Relaxed structures from a DFT study of an adlayer of CH3 on Ir(211)

They can include metastable forms and reference structures, such as a clean host or a free molecule. Learned potentials proposed many of the starting structures, and made any amorphous part.

A slab (C7H21Ir72), relaxed in rev-vdW-DF2 with the first 36 atoms held:
100
Lattice="10.5678 0 0 -2.1136 10.3543 0 0 0 25" pbc="T T F"
Ir 9.511 0.863 6
Ir 7.397 2.589 6
Ir 5.284 4.314 6
Ir 3.17 6.04 6
Ir 1.057 7.766 6
Ir -1.057 9.492 6
Ir 3.523 0 6.788
Ir 1.409 1.726 6.788
Ir -0.705 3.451 6.788
Ir 7.75 5.177 6.788
Ir 5.636 6.903 6.788
Ir 3.523 8.629 6.788
Ir 5.988 0.863 7.575
Ir 3.875 2.589 7.575
Ir 1.761 4.314 7.575
Ir -0.352 6.04 7.575
Ir 8.102 7.766 7.575
Ir 5.988 9.492 7.575
Ir 0 0 8.363
Ir 8.454 1.726 8.363
Ir 6.341 3.451 8.363
Ir 4.227 5.177 8.363
Ir 2.114 6.903 8.363
Ir 0 8.629 8.363
Ir 2.466 0.863 9.151
Ir 0.352 2.589 9.151
Ir 8.806 4.314 9.151
Ir 6.693 6.04 9.151
Ir 4.579 7.766 9.151
Ir 2.466 9.492 9.151
Ir 7.045 0 9.938
Ir 4.932 1.726 9.938
Ir 2.818 3.451 9.938
Ir 0.705 5.177 9.938
Ir -1.409 6.903 9.938
Ir 7.045 8.629 9.938
Ir 9.495 0.845 10.713
Ir 7.378 2.573 10.719
Ir 5.273 4.294 10.717
Ir 3.156 6.019 10.714
Ir 1.04 7.746 10.711
Ir -1.069 9.479 10.708
Ir 1.394 1.709 11.456
Ir 9.842 3.437 11.466
Ir 7.727 5.167 11.481
Ir 5.631 6.875 11.485
Ir 3.513 8.611 11.452
Ir 1.391 10.334 11.463
Ir 5.998 0.88 12.282
Ir 3.89 2.599 12.285
Ir 1.771 4.323 12.277
Ir -0.341 6.051 12.278
Ir 8.103 7.77 12.281
Ir 6.001 9.501 12.272
Ir 0.004 0.003 13.094
Ir 8.456 1.737 13.136
Ir 6.34 3.45 13.104
Ir 4.217 5.174 13.107
Ir 2.117 6.914 13.093
Ir -0.006 8.627 13.145
Ir 2.448 0.849 13.769
Ir 0.335 2.581 13.769
Ir 8.811 4.317 13.784
Ir 4.56 7.761 13.755
Ir 2.453 9.474 13.765
Ir 6.671 6.037 13.896
Ir 4.885 1.653 14.544
Ir 0.7 5.144 14.535
Ir 7.037 8.644 14.537
Ir 2.727 3.334 14.597
Ir 9.119 6.827 14.591
Ir 4.842 10.233 14.597
C 6.142 5.7 15.921
H 5.132 5.27 15.956
H 9.554 0.373 16.213
H 2.685 5.934 16.201
C 1.595 6.053 16.197
H 1.349 7.122 16.235
C 7.755 9.675 16.211
H -1.719 9.622 16.263
C 5.583 2.337 16.382
H 6.68 2.363 16.416
H 6.866 5.006 16.369
H 6.142 6.645 16.483
C 2.459 3.011 16.649
H 5.188 3.334 16.597
C 4.576 9.748 16.621
C -1.393 6.863 16.674
H 2.793 2.006 16.939
H 1.401 3.127 16.923
H 4.947 8.742 16.86
H 3.512 9.8 16.89
H -0.67 7.63 16.992
H 5.201 1.619 17.126
H 1.158 5.529 17.064
H -1.084 5.884 17.065
H 8.184 7.11 17.073
H 7.307 9.15 17.072
H 7.257 0.139 17.201
H 3.059 3.765 17.183

A slab (C7H21Ir72), relaxed in rev-vdW-DF2 with the first 36 atoms held:
100
Lattice="10.5678 0 0 -2.1136 10.3543 0 0 0 25" pbc="T T F"
Ir 9.511 0.863 6
Ir 7.397 2.589 6
Ir 5.284 4.314 6
Ir 3.17 6.04 6
Ir 1.057 7.766 6
Ir -1.057 9.492 6
Ir 3.523 0 6.788
Ir 1.409 1.726 6.788
Ir -0.705 3.451 6.788
Ir 7.75 5.177 6.788
Ir 5.636 6.903 6.788
Ir 3.523 8.629 6.788
Ir 5.988 0.863 7.575
Ir 3.875 2.589 7.575
Ir 1.761 4.314 7.575
Ir -0.352 6.04 7.575
Ir 8.102 7.766 7.575
Ir 5.988 9.492 7.575
Ir 0 0 8.363
Ir 8.454 1.726 8.363
Ir 6.341 3.451 8.363
Ir 4.227 5.177 8.363
Ir 2.114 6.903 8.363
Ir 0 8.629 8.363
Ir 2.466 0.863 9.151
Ir 0.352 2.589 9.151
Ir 8.806 4.314 9.151
Ir 6.693 6.04 9.151
Ir 4.579 7.766 9.151
Ir 2.466 9.492 9.151
Ir 7.045 0 9.938
Ir 4.932 1.726 9.938
Ir 2.818 3.451 9.938
Ir 0.705 5.177 9.938
Ir -1.409 6.903 9.938
Ir 7.045 8.629 9.938
Ir 9.504 0.856 10.718
Ir 7.385 2.578 10.709
Ir 5.274 4.303 10.717
Ir 3.161 6.025 10.715
Ir 1.047 7.761 10.706
Ir -1.073 9.478 10.713
Ir 1.393 1.7 11.483
Ir 9.841 3.436 11.483
Ir 7.74 5.161 11.481
Ir 5.609 6.887 11.483
Ir 3.513 8.604 11.481
Ir 1.387 10.348 11.48
Ir 5.995 0.864 12.263
Ir 3.87 2.588 12.3
Ir 1.783 4.329 12.265
Ir -0.35 6.028 12.262
Ir 8.113 7.771 12.288
Ir 6.006 9.495 12.27
Ir 10.551 -0.001 13.12
Ir 8.46 1.72 13.106
Ir 6.337 3.472 13.092
Ir 4.224 5.169 13.122
Ir 2.107 6.903 13.098
Ir 0.009 8.636 13.094
Ir 0.36 2.612 13.78
Ir 6.686 6.051 13.774
Ir 2.433 9.461 13.755
Ir 2.434 0.842 13.9
Ir 8.754 4.273 13.893
Ir 4.563 7.758 13.901
Ir 4.913 1.693 14.511
Ir 0.638 5.154 14.538
Ir 9.134 6.894 14.518
Ir 4.837 10.333 14.536
Ir 2.754 3.412 14.574
Ir 6.999 8.583 14.569
C 2.075 0.323 15.927
C 8.301 3.818 15.914
C 4.158 7.243 15.923
H 7.3 3.372 15.963
H 3.213 6.689 15.959
H -0.376 9.634 15.969
C 0.073 6.223 16.247
C 6.202 0.815 16.312
H 1.297 0.98 16.342
H 9.048 3.109 16.303
H 4.97 6.61 16.31
H -0.913 6.867 16.341
H 5.308 1.577 16.374
H 3 0.435 16.512
H 8.307 4.736 16.518
H 4.081 8.151 16.537
C 7.29 9.197 16.54
C 3.19 3.843 16.567
H 0.856 6.929 16.559
H 7.364 10.294 16.594
H 4.241 4.153 16.661
H 7.006 1.377 16.81
H 3.712 10.346 16.938
H 2.545 4.641 16.959
H -0.132 5.459 17.015
H 8.21 8.758 16.953
H 3.018 2.919 17.143
H 6.424 8.851 17.127

A slab (C7H21Ir72), relaxed in rev-vdW-DF2 with the first 36 atoms held:
100
Lattice="10.5678 0 0 -2.1136 10.3543 0 0 0 25" pbc="T T F"
Ir 9.511 0.863 6
Ir 7.397 2.589 6
Ir 5.284 4.314 6
Ir 3.17 6.04 6
Ir 1.057 7.766 6
Ir -1.057 9.492 6
Ir 3.523 0 6.788
Ir 1.409 1.726 6.788
Ir -0.705 3.451 6.788
Ir 7.75 5.177 6.788
Ir 5.636 6.903 6.788
Ir 3.523 8.629 6.788
Ir 5.988 0.863 7.575
Ir 3.875 2.589 7.575
Ir 1.761 4.314 7.575
Ir -0.352 6.04 7.575
Ir 8.102 7.766 7.575
Ir 5.988 9.492 7.575
Ir 0 0 8.363
Ir 8.454 1.726 8.363
Ir 6.341 3.451 8.363
Ir 4.227 5.177 8.363
Ir 2.114 6.903 8.363
Ir 0 8.629 8.363
Ir 2.466 0.863 9.151
Ir 0.352 2.589 9.151
Ir 8.806 4.314 9.151
Ir 6.693 6.04 9.151
Ir 4.579 7.766 9.151
Ir 2.466 9.492 9.151
Ir 7.045 0 9.938
Ir 4.932 1.726 9.938
Ir 2.818 3.451 9.938
Ir 0.705 5.177 9.938
Ir -1.409 6.903 9.938
Ir 7.045 8.629 9.938
Ir 9.504 0.848 10.709
Ir 7.383 2.576 10.718
Ir 5.278 4.302 10.713
Ir 3.154 6.016 10.711
Ir 1.036 7.748 10.712
Ir -1.066 9.485 10.711
Ir 1.411 1.706 11.485
Ir 9.851 3.438 11.464
Ir 7.724 5.164 11.481
Ir 5.627 6.867 11.482
Ir 3.507 8.609 11.451
Ir 1.378 10.337 11.487
Ir 6.001 0.888 12.265
Ir 3.889 2.582 12.287
Ir 1.77 4.323 12.274
Ir -0.349 6.061 12.278
Ir 8.09 7.77 12.3
Ir 5.998 9.498 12.26
Ir 0.01 0.011 13.085
Ir 8.475 1.756 13.128
Ir 6.331 3.449 13.11
Ir 4.211 5.158 13.117
Ir 2.119 6.916 13.098
Ir -0.01 8.616 13.107
Ir 0.35 2.603 13.782
Ir 8.826 4.32 13.786
Ir 4.531 7.734 13.753
Ir 2.48 9.477 13.773
Ir 2.452 0.834 13.909
Ir 6.662 6.007 13.886
Ir 0.693 5.17 14.54
Ir 7.007 8.615 14.506
Ir 4.903 10.237 14.526
Ir 4.939 1.629 14.556
Ir 2.763 3.388 14.587
Ir 9.09 6.841 14.591
C 1.958 0.269 15.896
H 5.225 5.032 15.926
C 6.17 5.586 15.905
H -0.713 9.681 15.871
H 2.596 6.089 16.212
C 1.504 6.178 16.186
H 1.229 7.24 16.183
C 6.017 9.851 16.268
H 1.338 1.052 16.351
C 5.773 2.126 16.408
H 6.867 2.213 16.375
H 6.97 4.983 16.355
H 6.894 9.08 16.358
H 2.885 0.138 16.475
H 6.05 6.523 16.467
H 8.599 0.428 16.62
H 5.351 3.087 16.723
C 2.773 3.359 16.675
C 9.076 7.033 16.672
H 3.181 2.413 17.049
H 1.746 3.479 17.048
H 3.387 4.195 17.045
H -0.75 7.785 16.98
H 5.299 9.441 16.997
H 5.482 1.337 17.121
H 1.061 5.674 17.063
H -1.22 6.058 17.103
H 8.088 7.318 17.057

A slab (C7H21Ir72), relaxed in rev-vdW-DF2 with the first 36 atoms held:
100
Lattice="10.5678 0 0 -2.1136 10.3543 0 0 0 25" pbc="T T F"
Ir 9.511 0.863 6
Ir 7.397 2.589 6
Ir 5.284 4.314 6
Ir 3.17 6.04 6
Ir 1.057 7.766 6
Ir -1.057 9.492 6
Ir 3.523 0 6.788
Ir 1.409 1.726 6.788
Ir -0.705 3.451 6.788
Ir 7.75 5.177 6.788
Ir 5.636 6.903 6.788
Ir 3.523 8.629 6.788
Ir 5.988 0.863 7.575
Ir 3.875 2.589 7.575
Ir 1.761 4.314 7.575
Ir -0.352 6.04 7.575
Ir 8.102 7.766 7.575
Ir 5.988 9.492 7.575
Ir 0 0 8.363
Ir 8.454 1.726 8.363
Ir 6.341 3.451 8.363
Ir 4.227 5.177 8.363
Ir 2.114 6.903 8.363
Ir 0 8.629 8.363
Ir 2.466 0.863 9.151
Ir 0.352 2.589 9.151
Ir 8.806 4.314 9.151
Ir 6.693 6.04 9.151
Ir 4.579 7.766 9.151
Ir 2.466 9.492 9.151
Ir 7.045 0 9.938
Ir 4.932 1.726 9.938
Ir 2.818 3.451 9.938
Ir 0.705 5.177 9.938
Ir -1.409 6.903 9.938
Ir 7.045 8.629 9.938
Ir 9.499 0.854 10.714
Ir 7.383 2.574 10.718
Ir 5.278 4.298 10.717
Ir 3.153 6.018 10.71
Ir 1.041 7.755 10.708
Ir -1.068 9.482 10.712
Ir 1.404 1.707 11.483
Ir 9.847 3.448 11.482
Ir 7.74 5.15 11.484
Ir 5.621 6.875 11.459
Ir 3.5 8.61 11.454
Ir 1.38 10.344 11.486
Ir 6.006 0.867 12.292
Ir 3.889 2.589 12.289
Ir 1.765 4.329 12.269
Ir -0.363 6.052 12.278
Ir 8.117 7.782 12.272
Ir 6.002 9.492 12.264
Ir 0.006 0 13.091
Ir 8.48 1.746 13.101
Ir 6.329 3.453 13.116
Ir 2.112 6.908 13.1
Ir -0.004 8.614 13.111
Ir 4.225 5.162 13.152
Ir 0.362 2.601 13.771
Ir 6.671 6.042 13.769
Ir 4.53 7.724 13.755
Ir 2.457 9.471 13.769
Ir 2.451 0.849 13.907
Ir 8.815 4.304 13.897
Ir 0.701 5.208 14.545
Ir 6.931 8.579 14.524
Ir 4.891 10.289 14.509
Ir 4.921 1.638 14.562
Ir 2.751 3.409 14.59
Ir 9.053 6.878 14.588
C 1.986 0.292 15.904
C 8.601 3.759 15.937
H -0.606 9.661 15.89
H 8.521 2.667 16.003
H 2.506 6.248 16.238
C 1.409 6.274 16.203
H 1.068 7.316 16.212
H 1.302 1.032 16.34
H 7.693 4.231 16.338
C 6.311 9.552 16.28
H 5.313 10.155 16.384
H 2.91 0.241 16.497
C 5.576 2.172 16.467
H 9.473 4.088 16.521
H 6.632 1.946 16.648
H 5.414 3.249 16.615
H 7.087 10.246 16.636
C 2.7 3.467 16.673
C 8.832 7.049 16.663
H 1.679 3.634 17.041
H 3.347 4.292 17.015
H 7.792 6.896 16.98
H -1.386 8.032 17.015
H 6.114 8.743 17.001
H 3.069 2.518 17.077
H 0.992 5.737 17.072
H -1.112 6.266 17.114
H 4.955 1.594 17.171

A slab (C9H27Ir72), relaxed in rev-vdW-DF2 with the first 36 atoms held:
108
Lattice="10.5678 0 0 -2.1136 10.3543 0 0 0 25" pbc="T T F"
Ir 9.511 0.863 6
Ir 7.397 2.589 6
Ir 5.284 4.314 6
Ir 3.17 6.04 6
Ir 1.057 7.766 6
Ir -1.057 9.492 6
Ir 3.523 0 6.788
Ir 1.409 1.726 6.788
Ir -0.705 3.451 6.788
Ir 7.75 5.177 6.788
Ir 5.636 6.903 6.788
Ir 3.523 8.629 6.788
Ir 5.988 0.863 7.575
Ir 3.875 2.589 7.575
Ir 1.761 4.314 7.575
Ir -0.352 6.04 7.575
Ir 8.102 7.766 7.575
Ir 5.988 9.492 7.575
Ir 0 0 8.363
Ir 8.454 1.726 8.363
Ir 6.341 3.451 8.363
Ir 4.227 5.177 8.363
Ir 2.114 6.903 8.363
Ir 0 8.629 8.363
Ir 2.466 0.863 9.151
Ir 0.352 2.589 9.151
Ir 8.806 4.314 9.151
Ir 6.693 6.04 9.151
Ir 4.579 7.766 9.151
Ir 2.466 9.492 9.151
Ir 7.045 0 9.938
Ir 4.932 1.726 9.938
Ir 2.818 3.451 9.938
Ir 0.705 5.177 9.938
Ir -1.409 6.903 9.938
Ir 7.045 8.629 9.938
Ir 9.494 0.849 10.706
Ir 7.385 2.587 10.715
Ir 5.278 4.298 10.72
Ir 3.157 6.026 10.718
Ir 1.049 7.753 10.709
Ir -1.064 9.475 10.704
Ir 1.397 1.71 11.448
Ir 9.83 3.446 11.483
Ir 7.73 5.156 11.519
Ir 5.633 6.88 11.488
Ir 3.502 8.616 11.478
Ir 1.404 10.324 11.481
Ir 5.99 0.871 12.284
Ir 3.892 2.6 12.276
Ir 1.769 4.328 12.269
Ir -0.352 6.039 12.284
Ir 8.103 7.757 12.278
Ir 5.999 9.499 12.267
Ir 0.012 0.007 13.079
Ir 8.446 1.714 13.099
Ir 6.335 3.442 13.1
Ir 4.221 5.184 13.099
Ir 2.103 6.904 13.101
Ir -0.018 8.614 13.107
Ir 2.445 0.851 13.744
Ir 0.351 2.566 13.741
Ir 4.567 7.783 13.758
Ir 8.826 4.283 13.901
Ir 6.654 6.069 13.9
Ir 2.442 9.484 13.891
Ir 0.726 5.141 14.546
Ir 7.077 8.676 14.541
Ir 4.896 1.709 14.552
Ir 2.721 3.32 14.599
Ir 9.13 6.86 14.598
Ir 4.893 10.273 14.591
H 8.497 2.505 15.905
C 8.733 3.577 15.903
H 4.956 5.478 15.921
C 5.959 5.927 15.904
H 0.893 8.679 15.923
C 1.889 9.135 15.906
H -1.525 9.619 16.148
H 9.782 0.406 16.153
C 7.949 9.7 16.151
C 5.404 2.464 16.422
H 9.691 3.725 16.423
H 7.953 4.129 16.437
H 2.635 5.748 16.369
C 1.536 5.771 16.361
H 5.898 6.917 16.385
H 2.627 8.46 16.36
H 5.085 3.504 16.547
H 6.653 5.304 16.479
H 1.857 10.078 16.47
H 6.483 2.392 16.589
C 2.285 2.73 16.572
H 1.196 6.785 16.581
C 9.135 6.854 16.684
C 4.914 10.123 16.677
H 2.581 1.691 16.768
H 1.213 2.828 16.79
H -0.776 7.66 17.049
H 5.214 9.117 17.003
H 7.538 9.2 17.044
H 7.746 0.5 17.079
H 1.151 5.075 17.124
H -1.071 5.893 17.07
H 8.119 7.03 17.062
H 3.917 10.337 17.076
H 4.871 1.833 17.151
H 2.858 3.402 17.231

A slab (C9H27Ir72), relaxed in rev-vdW-DF2 with the first 36 atoms held:
108
Lattice="10.5678 0 0 -2.1136 10.3543 0 0 0 25" pbc="T T F"
Ir 9.511 0.863 6
Ir 7.397 2.589 6
Ir 5.284 4.314 6
Ir 3.17 6.04 6
Ir 1.057 7.766 6
Ir -1.057 9.492 6
Ir 3.523 0 6.788
Ir 1.409 1.726 6.788
Ir -0.705 3.451 6.788
Ir 7.75 5.177 6.788
Ir 5.636 6.903 6.788
Ir 3.523 8.629 6.788
Ir 5.988 0.863 7.575
Ir 3.875 2.589 7.575
Ir 1.761 4.314 7.575
Ir -0.352 6.04 7.575
Ir 8.102 7.766 7.575
Ir 5.988 9.492 7.575
Ir 0 0 8.363
Ir 8.454 1.726 8.363
Ir 6.341 3.451 8.363
Ir 4.227 5.177 8.363
Ir 2.114 6.903 8.363
Ir 0 8.629 8.363
Ir 2.466 0.863 9.151
Ir 0.352 2.589 9.151
Ir 8.806 4.314 9.151
Ir 6.693 6.04 9.151
Ir 4.579 7.766 9.151
Ir 2.466 9.492 9.151
Ir 7.045 0 9.938
Ir 4.932 1.726 9.938
Ir 2.818 3.451 9.938
Ir 0.705 5.177 9.938
Ir -1.409 6.903 9.938
Ir 7.045 8.629 9.938
Ir 9.505 0.853 10.706
Ir 7.391 2.588 10.712
Ir 5.285 4.302 10.713
Ir 3.154 6.022 10.714
Ir 1.045 7.759 10.713
Ir -1.058 9.482 10.711
Ir 1.415 1.705 11.482
Ir 9.842 3.447 11.484
Ir 7.732 5.153 11.515
Ir 5.63 6.869 11.483
Ir 3.496 8.614 11.474
Ir 1.389 10.329 11.519
Ir 5.99 0.88 12.263
Ir 3.888 2.577 12.28
Ir 1.77 4.327 12.267
Ir -0.358 6.053 12.282
Ir 8.094 7.759 12.295
Ir 5.993 9.5 12.254
Ir 0.014 0.015 13.072
Ir 8.464 1.738 13.091
Ir 6.324 3.436 13.103
Ir 4.214 5.159 13.11
Ir 2.107 6.899 13.104
Ir -0.015 8.605 13.1
Ir 4.552 7.733 13.742
Ir 0.372 2.603 13.76
Ir 2.443 0.854 13.896
Ir 8.833 4.298 13.899
Ir 6.65 6.023 13.889
Ir 2.488 9.473 13.883
Ir 7.015 8.625 14.496
Ir 4.941 10.266 14.519
Ir 4.959 1.674 14.57
Ir 2.784 3.398 14.587
Ir 0.704 5.161 14.554
Ir 9.096 6.885 14.596
H -0.83 9.762 15.838
C 1.754 0.396 15.853
C 8.677 3.626 15.908
H 5.305 4.886 15.913
C 6.017 5.719 15.895
C 2.309 8.945 15.926
H 9.125 2.627 16.018
H 2.937 8.072 16.147
H 1.259 8.694 16.1
H 1.014 1.138 16.185
H 7.613 3.572 16.154
H 5.512 6.617 16.287
C 6.019 9.831 16.275
C 1.304 5.877 16.407
H 6.87 9.04 16.367
H 2.607 0.401 16.542
C 5.626 1.997 16.522
H 6.888 5.495 16.52
H 2.396 5.886 16.497
H 9.185 4.32 16.589
H 0.916 6.878 16.592
H 2.603 9.774 16.58
H 8.613 0.387 16.664
H 6.683 1.753 16.677
C 2.769 3.263 16.672
C 9.007 7.175 16.667
H 5.462 3.048 16.795
H 3.193 2.32 17.019
H 1.733 3.333 17.029
H 7.99 7.377 17.029
H -0.906 8.006 16.973
H 5.275 9.423 16.979
H 3.355 4.098 17.087
H 0.877 5.175 17.143
H -1.208 6.251 17.148
H 5.016 1.355 17.179

A slab (C9H27Ir72), relaxed in rev-vdW-DF2 with the first 36 atoms held:
108
Lattice="10.5678 0 0 -2.1136 10.3543 0 0 0 25" pbc="T T F"
Ir 9.511 0.863 6
Ir 7.397 2.589 6
Ir 5.284 4.314 6
Ir 3.17 6.04 6
Ir 1.057 7.766 6
Ir -1.057 9.492 6
Ir 3.523 0 6.788
Ir 1.409 1.726 6.788
Ir -0.705 3.451 6.788
Ir 7.75 5.177 6.788
Ir 5.636 6.903 6.788
Ir 3.523 8.629 6.788
Ir 5.988 0.863 7.575
Ir 3.875 2.589 7.575
Ir 1.761 4.314 7.575
Ir -0.352 6.04 7.575
Ir 8.102 7.766 7.575
Ir 5.988 9.492 7.575
Ir 0 0 8.363
Ir 8.454 1.726 8.363
Ir 6.341 3.451 8.363
Ir 4.227 5.177 8.363
Ir 2.114 6.903 8.363
Ir 0 8.629 8.363
Ir 2.466 0.863 9.151
Ir 0.352 2.589 9.151
Ir 8.806 4.314 9.151
Ir 6.693 6.04 9.151
Ir 4.579 7.766 9.151
Ir 2.466 9.492 9.151
Ir 7.045 0 9.938
Ir 4.932 1.726 9.938
Ir 2.818 3.451 9.938
Ir 0.705 5.177 9.938
Ir -1.409 6.903 9.938
Ir 7.045 8.629 9.938
Ir 9.517 0.856 10.704
Ir 7.388 2.577 10.713
Ir 5.274 4.307 10.712
Ir 3.164 6.025 10.711
Ir 1.043 7.748 10.716
Ir -1.066 9.491 10.711
Ir 1.402 1.712 11.518
Ir 9.862 3.429 11.486
Ir 7.723 5.166 11.478
Ir 5.616 6.873 11.511
Ir 3.513 8.596 11.473
Ir 1.381 10.338 11.486
Ir 6 0.883 12.255
Ir 3.881 2.583 12.284
Ir 1.766 4.312 12.282
Ir -0.344 6.062 12.27
Ir 8.081 7.773 12.295
Ir 5.986 9.484 12.26
Ir 0.007 0.004 13.071
Ir 8.458 1.738 13.083
Ir 6.336 3.446 13.096
Ir 4.206 5.146 13.105
Ir 2.108 6.895 13.101
Ir -0.005 8.617 13.102
Ir 8.828 4.341 13.765
Ir 2.483 9.492 13.758
Ir 2.482 0.826 13.907
Ir 0.331 2.601 13.899
Ir 6.689 5.989 13.874
Ir 4.527 7.725 13.867
Ir 7.023 8.631 14.51
Ir 4.917 10.278 14.519
Ir 4.959 1.639 14.556
Ir 2.81 3.407 14.596
Ir 0.671 5.176 14.557
Ir 9.09 6.875 14.583
C 2.17 0.121 15.886
C -0.303 2.251 15.894
H 5.453 4.832 15.93
C 6.431 5.318 15.866
C 4.069 7.323 15.884
H -0.842 9.846 15.89
H 9.206 2.523 16.013
H 3.809 6.265 15.96
H -0.169 1.184 16.101
H 7.214 4.596 16.14
H 3.221 7.939 16.214
H 0.916 9.872 16.22
C 5.977 9.892 16.281
C 5.786 2.006 16.446
C 1.149 5.955 16.422
H 6.835 9.111 16.371
H 6.883 2.042 16.452
H 1.017 7.043 16.453
H 4.938 7.524 16.521
H 2.036 0.974 16.558
H 0.295 2.841 16.596
H 6.475 6.171 16.551
C 8.954 7.173 16.65
H 8.555 0.454 16.664
C 2.956 3.406 16.679
H 2.175 5.712 16.695
H 5.408 2.971 16.798
H 3.652 4.197 17.008
H 7.991 7.576 16.99
H -0.813 7.849 16.98
H 5.233 9.483 16.983
H 5.443 1.202 17.119
H 3.32 2.444 17.055
H 1.971 3.608 17.116
H 0.455 5.475 17.133
H 9.083 6.185 17.116

A slab (C9H27Ir72), relaxed in rev-vdW-DF2 with the first 36 atoms held:
108
Lattice="10.5678 0 0 -2.1136 10.3543 0 0 0 25" pbc="T T F"
Ir 9.511 0.863 6
Ir 7.397 2.589 6
Ir 5.284 4.314 6
Ir 3.17 6.04 6
Ir 1.057 7.766 6
Ir -1.057 9.492 6
Ir 3.523 0 6.788
Ir 1.409 1.726 6.788
Ir -0.705 3.451 6.788
Ir 7.75 5.177 6.788
Ir 5.636 6.903 6.788
Ir 3.523 8.629 6.788
Ir 5.988 0.863 7.575
Ir 3.875 2.589 7.575
Ir 1.761 4.314 7.575
Ir -0.352 6.04 7.575
Ir 8.102 7.766 7.575
Ir 5.988 9.492 7.575
Ir 0 0 8.363
Ir 8.454 1.726 8.363
Ir 6.341 3.451 8.363
Ir 4.227 5.177 8.363
Ir 2.114 6.903 8.363
Ir 0 8.629 8.363
Ir 2.466 0.863 9.151
Ir 0.352 2.589 9.151
Ir 8.806 4.314 9.151
Ir 6.693 6.04 9.151
Ir 4.579 7.766 9.151
Ir 2.466 9.492 9.151
Ir 7.045 0 9.938
Ir 4.932 1.726 9.938
Ir 2.818 3.451 9.938
Ir 0.705 5.177 9.938
Ir -1.409 6.903 9.938
Ir 7.045 8.629 9.938
Ir 9.513 0.853 10.706
Ir 7.392 2.584 10.709
Ir 5.277 4.302 10.708
Ir 3.159 6.026 10.711
Ir 1.04 7.754 10.716
Ir -1.06 9.49 10.717
Ir 1.406 1.71 11.52
Ir 9.861 3.431 11.484
Ir 7.729 5.165 11.478
Ir 5.627 6.874 11.478
Ir 3.495 8.614 11.473
Ir 1.385 10.332 11.522
Ir 5.988 0.877 12.255
Ir 3.881 2.577 12.28
Ir 1.763 4.311 12.278
Ir -0.345 6.063 12.274
Ir 8.096 7.769 12.3
Ir 5.999 9.497 12.255
Ir 0.013 0.007 13.075
Ir 8.446 1.742 13.079
Ir 6.332 3.446 13.102
Ir 4.208 5.155 13.116
Ir 2.114 6.886 13.099
Ir -0.009 8.612 13.1
Ir 4.557 7.723 13.736
Ir 8.806 4.346 13.766
Ir 2.47 0.849 13.909
Ir 0.313 2.613 13.89
Ir 6.656 6.006 13.888
Ir 2.5 9.467 13.878
Ir 7.015 8.612 14.505
Ir 4.952 10.267 14.521
Ir 4.985 1.675 14.554
Ir 2.815 3.405 14.593
Ir 0.681 5.174 14.558
Ir 9.085 6.849 14.595
C 2.031 0.316 15.912
C 10.086 2.348 15.85
H 5.213 5.008 15.906
C 6.138 5.595 15.899
C 2.424 8.83 15.899
H -0.595 9.701 15.912
H 9.935 1.272 15.997
H 9.119 2.861 15.983
H 3.076 7.96 16.07
H 1.388 8.54 16.094
H 6.997 2.133 16.338
C 5.867 9.642 16.31
H 1.392 1.071 16.367
C 5.899 2.126 16.382
H 6.95 5.03 16.376
C 1.254 5.809 16.449
H 5.971 6.533 16.449
H 6.834 8.986 16.371
H 2.961 0.249 16.483
H 0.223 2.743 16.593
H 2.344 5.813 16.558
H 2.722 9.64 16.577
H 5.558 3.119 16.697
C 2.974 3.294 16.673
H 0.865 6.801 16.677
C 8.966 7.048 16.676
H 8.309 0.183 16.859
H 5.138 9.054 16.889
H 3.401 2.344 17.009
H 3.603 4.121 17.04
H 7.953 7.283 17.025
H -0.916 7.84 17.018
H 5.568 1.371 17.116
H 1.972 3.398 17.107
H 0.81 5.079 17.148
H 9.267 6.089 17.123
